Relaxed surfaces of Zn2SnSiN4 (Pmn21)

Miller indices refer to the conventional cell with roughly a = 6.5 Å, b = 5.5 Å, c = 5.2 Å. A slab's termination, or an adsorbate's site, needn't be the most stable one. Unless it was free, the lattice is the bulk crystal's, which may come from another functional.

A (010) slab with O added as an adsorbate (16 N, 1 O, 4 Si, 4 Sn and 8 Zn atoms), relaxed in r2SCAN+rVV10 with the first 20 atoms held:
33
Lattice="5.2453 0 0 0 6.3345 0 0 0 23.6418" pbc="T T F"
N 3.238 1.738 5.958
N 3.238 4.596 5.958
Zn 5.136 1.623 6.148
Zn 5.136 4.712 6.148
Si 2.668 3.167 6.747
Sn 2.653 0 6.833
N 0.907 3.167 6.782
N 0.59 0 7.068
N 3.199 3.167 8.467
N 3.517 0 8.741
Sn 0.015 3.167 8.687
Si 0.004 0 8.755
N 0.62 1.415 9.584
Zn 2.655 1.588 9.617
Zn 2.655 4.746 9.617
N 0.62 4.919 9.584
Zn 0.032 1.579 11.525
Zn 0.032 4.755 11.525
N 3.243 1.752 11.558
N 3.243 4.583 11.558
N 0.884 3.166 12.408
Si 2.619 3.163 12.389
Sn 2.662 0.008 12.468
N 0.607 0.013 12.69
N 3.198 3.136 14.053
Sn 0.007 3.17 14.332
N 3.553 6.284 14.344
Si 0.053 6.244 14.361
Zn 2.539 4.75 15.001
N 0.642 1.384 15.174
N 0.648 4.878 15.192
Zn 2.829 1.549 15.28
O 4.784 1.887 16.143

A (010) slab with O added as an adsorbate (16 N, 1 O, 4 Si, 4 Sn and 8 Zn atoms), relaxed in r2SCAN+rVV10 with the first 20 atoms held:
33
Lattice="5.2453 0 0 0 6.3345 0 0 0 23.6418" pbc="T T F"
N 3.238 1.738 5.958
N 3.238 4.596 5.958
Zn 5.136 1.623 6.148
Zn 5.136 4.712 6.148
Si 2.668 3.167 6.747
Sn 2.653 0 6.833
N 0.907 3.167 6.782
N 0.59 0 7.068
N 3.199 3.167 8.467
N 3.517 0 8.741
Sn 0.015 3.167 8.687
Si 0.004 0 8.755
N 0.62 1.415 9.584
Zn 2.655 1.588 9.617
Zn 2.655 4.746 9.617
N 0.62 4.919 9.584
Zn 0.032 1.579 11.525
Zn 0.032 4.755 11.525
N 3.243 1.752 11.558
N 3.243 4.583 11.558
N 0.904 3.166 12.39
Si 2.641 3.162 12.399
Sn 2.64 0.007 12.466
N 0.588 0.018 12.703
N 3.216 3.145 14.072
Sn 0.049 3.187 14.284
N 3.528 6.266 14.318
Si 0.019 6.256 14.386
Zn 2.523 4.756 15.04
N 0.628 4.887 15.206
N 0.295 1.411 15.32
Zn 2.985 1.545 15.313
O 1.368 1.485 16.278

A (010) slab with O added as an adsorbate (16 N, 1 O, 4 Si, 4 Sn and 8 Zn atoms), relaxed in r2SCAN+rVV10 with the first 20 atoms held:
33
Lattice="5.2453 0 0 0 6.3345 0 0 0 23.6418" pbc="T T F"
N 3.238 1.738 5.958
N 3.238 4.596 5.958
Zn 5.136 1.623 6.148
Zn 5.136 4.712 6.148
Si 2.668 3.167 6.747
Sn 2.653 0 6.833
N 0.907 3.167 6.782
N 0.59 0 7.068
N 3.199 3.167 8.467
N 3.517 0 8.741
Sn 0.015 3.167 8.687
Si 0.004 0 8.755
N 0.62 1.415 9.584
Zn 2.655 1.588 9.617
Zn 2.655 4.746 9.617
N 0.62 4.919 9.584
Zn 0.032 1.579 11.525
Zn 0.032 4.755 11.525
N 3.243 1.752 11.558
N 3.243 4.583 11.558
N 0.921 3.168 12.425
Si 2.631 3.167 12.364
Sn 2.624 0 12.498
N 0.552 6.334 12.702
N 3.438 3.13 13.927
Sn 0.178 3.16 14.373
Si 0.009 6.329 14.414
N 3.497 6.323 14.4
N 0.572 1.387 15.249
N 0.565 4.935 15.249
Zn 2.465 1.334 15.329
Zn 2.455 4.998 15.339
O 3 3.17 15.36

A (010) slab with O added as an adsorbate (16 N, 1 O, 4 Si, 4 Sn and 8 Zn atoms, net moment 2 μB), relaxed in r2SCAN+rVV10 with the first 20 atoms held:
33
Lattice="5.2453 0 0 0 6.3345 0 0 0 23.6418" pbc="T T F"
N 3.238 1.738 5.958
N 3.238 4.596 5.958
Zn 5.136 1.623 6.148
Zn 5.136 4.712 6.148
Si 2.668 3.167 6.747
Sn 2.653 0 6.833
N 0.907 3.167 6.782
N 0.59 0 7.068
N 3.199 3.167 8.467
N 3.517 0 8.741
Sn 0.015 3.167 8.687
Si 0.004 0 8.755
N 0.62 1.415 9.584
Zn 2.655 1.588 9.617
Zn 2.655 4.746 9.617
N 0.62 4.919 9.584
Zn 0.032 1.579 11.525
Zn 0.032 4.755 11.525
N 3.243 1.752 11.558
N 3.243 4.583 11.558
N 0.878 3.162 12.427
Si 2.605 3.168 12.352
Sn 2.712 0.002 12.565
N 0.629 6.315 12.698
N 3.299 3.206 13.929
Si 0.134 0.068 14.393
Sn 0.045 3.141 14.414
N 3.627 0.037 14.461
N 0.839 4.94 15.047
N 0.805 1.425 15.164
Zn 2.73 1.677 15.281
Zn 2.782 4.716 15.263
O 3.628 3.209 16.183

A (010) slab with S added as an adsorbate (16 N, 1 S, 4 Si, 4 Sn and 8 Zn atoms), relaxed in r2SCAN+rVV10 with the first 20 atoms held:
33
Lattice="5.2453 0 0 0 6.3345 0 0 0 23.6418" pbc="T T F"
N 3.238 1.738 5.958
N 3.238 4.596 5.958
Zn 5.136 1.623 6.148
Zn 5.136 4.712 6.148
Si 2.668 3.167 6.747
Sn 2.653 0 6.833
N 0.907 3.167 6.782
N 0.59 0 7.068
N 3.199 3.167 8.467
N 3.517 0 8.741
Sn 0.015 3.167 8.687
Si 0.004 0 8.755
N 0.62 1.415 9.584
Zn 2.655 1.588 9.617
Zn 2.655 4.746 9.617
N 0.62 4.919 9.584
Zn 0.032 1.579 11.525
Zn 0.032 4.755 11.525
N 3.243 1.752 11.558
N 3.243 4.583 11.558
N 0.895 3.164 12.406
Si 2.635 3.16 12.396
Sn 2.661 0.01 12.478
N 0.602 0.029 12.699
N 3.203 3.11 14.065
Sn 0.019 3.175 14.299
N 3.543 6.288 14.337
Si 0.041 6.253 14.37
Zn 2.56 4.739 15.017
N 0.609 1.393 15.24
N 0.659 4.879 15.175
Zn 2.764 1.528 15.378
S 4.737 1.665 16.7

A (010) slab (16 N, 4 Si, 4 Sn and 8 Zn atoms), relaxed in r2SCAN+rVV10 with the first 20 atoms held:
32
Lattice="5.2453 0 0 0 6.3345 0 0 0 23.6418" pbc="T T F"
N 3.238 1.738 5.958
N 3.238 4.596 5.958
Zn 5.136 1.623 6.148
Zn 5.136 4.712 6.148
Si 2.668 3.167 6.747
Sn 2.653 0 6.833
N 0.907 3.167 6.782
N 0.59 0 7.068
N 3.199 3.167 8.467
N 3.517 0 8.741
Sn 0.015 3.167 8.687
Si 0.004 0 8.755
N 0.62 1.415 9.584
Zn 2.655 1.588 9.617
Zn 2.655 4.746 9.617
N 0.62 4.919 9.584
Zn 0.032 1.579 11.525
Zn 0.032 4.755 11.525
N 3.243 1.752 11.558
N 3.243 4.583 11.558
N 0.894 3.167 12.401
Si 2.626 3.167 12.387
Sn 2.639 0 12.456
N 0.577 0.001 12.675
N 3.213 3.167 14.074
Sn 0.031 3.168 14.31
Si 0.047 0.001 14.395
N 3.531 0.001 14.36
Zn 2.514 1.545 14.994
Zn 2.515 4.789 14.994
N 0.616 1.43 15.184
N 0.617 4.906 15.184

A (010) slab (16 N, 4 Si, 4 Sn and 8 Zn atoms), relaxed in HSE06+D4 with the first 20 atoms held:
32
Lattice="5.2453 0 0 0 6.3345 0 0 0 23.6418" pbc="T T F"
N 3.238 1.738 5.958
N 3.238 4.596 5.958
Zn 5.136 1.623 6.148
Zn 5.136 4.712 6.148
Si 2.668 3.167 6.747
Sn 2.653 0 6.833
N 0.907 3.167 6.782
N 0.59 0 7.068
N 3.199 3.167 8.467
N 3.517 0 8.741
Sn 0.015 3.167 8.687
Si 0.004 0 8.755
N 0.62 1.415 9.584
Zn 2.655 1.588 9.617
Zn 2.655 4.746 9.617
N 0.62 4.919 9.584
Zn 0.032 1.579 11.525
Zn 0.032 4.755 11.525
N 3.243 1.752 11.558
N 3.243 4.583 11.558
Sn 2.642 0 12.435
N 0.899 3.167 12.394
Si 2.629 3.167 12.38
N 0.594 0 12.654
N 3.223 3.167 14.06
N 3.533 0 14.322
Sn 0.032 3.167 14.282
Si 0.049 0 14.361
Zn 2.519 1.542 14.969
Zn 2.519 4.793 14.969
N 0.615 1.432 15.143
N 0.615 4.902 15.143

A (010) slab with O added as an adsorbate (16 N, 1 O, 4 Si, 4 Sn and 8 Zn atoms), relaxed in HSE06+D4 with the first 20 atoms held:
33
Lattice="5.2453 0 0 0 6.3345 0 0 0 23.6418" pbc="T T F"
N 3.238 1.738 5.958
N 3.238 4.596 5.958
Zn 5.136 1.623 6.148
Zn 5.136 4.712 6.148
Si 2.668 3.167 6.747
Sn 2.653 0 6.833
N 0.907 3.167 6.782
N 0.59 0 7.068
N 3.199 3.167 8.467
N 3.517 0 8.741
Sn 0.015 3.167 8.687
Si 0.004 0 8.755
N 0.62 1.415 9.584
Zn 2.655 1.588 9.617
Zn 2.655 4.746 9.617
N 0.62 4.919 9.584
Zn 0.032 1.579 11.525
Zn 0.032 4.755 11.525
N 3.243 1.752 11.558
N 3.243 4.583 11.558
Sn 2.664 0.008 12.448
N 0.892 3.165 12.398
Si 2.623 3.163 12.382
N 0.622 0.014 12.669
N 3.212 3.14 14.039
Sn 0.012 3.172 14.298
Si 0.054 6.248 14.328
N 3.555 6.286 14.308
Zn 2.542 4.754 14.978
N 0.626 1.392 15.139
N 0.645 4.876 15.147
Zn 2.832 1.548 15.245
O 4.808 1.869 16.105

A (010) slab with S added as an adsorbate (16 N, 1 S, 4 Si, 4 Sn and 8 Zn atoms), relaxed in HSE06+D4 with the first 20 atoms held:
33
Lattice="5.2453 0 0 0 6.3345 0 0 0 23.6418" pbc="T T F"
N 3.238 1.738 5.958
N 3.238 4.596 5.958
Zn 5.136 1.623 6.148
Zn 5.136 4.712 6.148
Si 2.668 3.167 6.747
Sn 2.653 0 6.833
N 0.907 3.167 6.782
N 0.59 0 7.068
N 3.199 3.167 8.467
N 3.517 0 8.741
Sn 0.015 3.167 8.687
Si 0.004 0 8.755
N 0.62 1.415 9.584
Zn 2.655 1.588 9.617
Zn 2.655 4.746 9.617
N 0.62 4.919 9.584
Zn 0.032 1.579 11.525
Zn 0.032 4.755 11.525
N 3.243 1.752 11.558
N 3.243 4.583 11.558
N 0.901 3.163 12.4
Si 2.638 3.16 12.389
Sn 2.663 0.01 12.458
N 0.618 0.027 12.677
N 3.218 3.116 14.049
Sn 0.021 3.176 14.272
Si 0.044 6.253 14.336
N 3.548 6.286 14.301
Zn 2.563 4.742 14.994
N 0.656 4.876 15.133
N 0.606 1.395 15.199
Zn 2.769 1.525 15.331
S 4.758 1.661 16.65
